Relaxed crystal structures

Nb4NiP (P4/mcc), relaxed in r2SCAN:
{"group": "P4/mcc", "cell": {"a": 6.14, "c": 4.966}, "sites": [["Nb", "8m", 0.1626, 0.3383, 0], ["Ni", "2a", 0, 0, 0.25], ["P", "2c", 0.5, 0.5, 0.25]]}

KPt4P (P4/nbm), relaxed in r2SCAN:
{"group": "P4/nbm", "origin": 1, "cell": {"a": 5.301, "c": 8.592}, "sites": [["Pt", "8m", 0.183, 0.683, 0.1701], ["P", "2a", 0, 0, 0], ["K", "2b", 0, 0, 0.5]]}

RbPt4P (P4/mmm), relaxed in r2SCAN:
{"group": "P4/mmm", "cell": {"a": 3.812, "c": 8.874}, "sites": [["Pt", "4i", 0, 0.5, 0.1659], ["P", "1a", 0, 0, 0], ["Rb", "1d", 0.5, 0.5, 0.5]]}

RbPt4P (C2/m), no spin, relaxed in r2SCAN:
{"group": "C2/m", "cell": {"a": 7.695, "b": 7.682, "c": 8.825, "beta": 102.49}, "sites": [["Rb", "4g", 0, 0.2477, 0], ["Pt", "4i", 0.0911, 0, 0.377], ["Pt", "4i", 0.395, 0, 0.6429], ["Pt", "8j", 0.1511, 0.2486, 0.6177], ["P", "4i", 0.3118, 0, 0.2341]]}

RbPt4P (P4/n), no spin, relaxed in r2SCAN:
{"group": "P4/n", "origin": 2, "cell": {"a": 7.226, "c": 6.213}, "sites": [["Rb", "2a", 0.25, 0.75, 0], ["Pt", "8g", 0.0046, 0.685, 0.4891], ["P", "2c", 0.25, 0.25, 0.7194]]}

KPt4P (C2/m), relaxed in r2SCAN:
{"group": "C2/m", "cell": {"a": 7.675, "b": 7.677, "c": 8.497, "beta": 103.2}, "sites": [["K", "4g", 0, 0.2489, 0], ["Pt", "4i", 0.089, 0, 0.3717], ["Pt", "4i", 0.3973, 0, 0.6492], ["Pt", "8j", 0.153, 0.2488, 0.6229], ["P", "4i", 0.3072, 0, 0.2219]]}

RbPt4P (P3m1), relaxed in r2SCAN:
{"group": "P3m1", "cell": {"a": 5.396, "c": 6.534}, "sites": [["Pt", "1a", 0, 0, 0], ["Pt", "3d", 0.5052, 0.4948, 0.0338], ["P", "1b", "1/3", "2/3", 0.2679], ["Rb", "1c", "2/3", "1/3", 0.5356]]}

RbPt4P (P-1), no spin, relaxed in r2SCAN:
{"group": "P-1", "cell": {"a": 9.753, "b": 5.317, "c": 6.655, "alpha": 83.82, "beta": 71.71, "gamma": 81.98}, "sites": [["Pt", "2i", 0.1489, 0.9629, -0.0081], ["Pt", "2i", 0.1498, 0.4641, -0.0086], ["Pt", "2i", 0.3931, 0.1564, -0.0335], ["Pt", "2i", 0.3841, 0.6548, 0.0025], ["P", "2i", 0.9634, 0.2327, 0.1985], ["Rb", "2i", 0.7003, 0.7436, 0.5275]]}

KPt4P (P-1), relaxed in r2SCAN:
{"group": "P-1", "cell": {"a": 9.748, "b": 5.316, "c": 6.385, "alpha": 82.69, "beta": 70.44, "gamma": 81.97}, "sites": [["Pt", "2i", 0.1485, 0.9632, -0.0074], ["Pt", "2i", 0.1491, 0.4645, -0.007], ["Pt", "2i", 0.3929, 0.1569, -0.0332], ["Pt", "2i", 0.3839, 0.655, 0.0025], ["P", "2i", 0.9592, 0.2283, 0.2101], ["K", "2i", 0.6898, 0.7333, 0.5256]]}

KPt4P (P-1), no spin, relaxed in r2SCAN:
{"group": "P-1", "cell": {"a": 9.743, "b": 5.319, "c": 6.378, "alpha": 82.6, "beta": 70.5, "gamma": 81.94}, "sites": [["Pt", "2i", 0.1483, 0.9634, -0.007], ["Pt", "2i", 0.1488, 0.4646, -0.0062], ["Pt", "2i", 0.3928, 0.1569, -0.0331], ["Pt", "2i", 0.3841, 0.6551, 0.002], ["P", "2i", 0.9589, 0.2278, 0.2105], ["K", "2i", 0.6896, 0.7318, 0.5253]]}

RbPt4P (P-1), relaxed in r2SCAN:
{"group": "P-1", "cell": {"a": 9.747, "b": 5.32, "c": 6.651, "alpha": 83.59, "beta": 71.81, "gamma": 82.01}, "sites": [["Pt", "2i", 0.1487, 0.9628, -0.0079], ["Pt", "2i", 0.1496, 0.464, -0.0088], ["Pt", "2i", 0.3931, 0.1565, -0.0336], ["Pt", "2i", 0.3844, 0.6547, 0.0014], ["P", "2i", 0.9636, 0.2315, 0.1989], ["Rb", "2i", 0.7002, 0.7419, 0.5276]]}
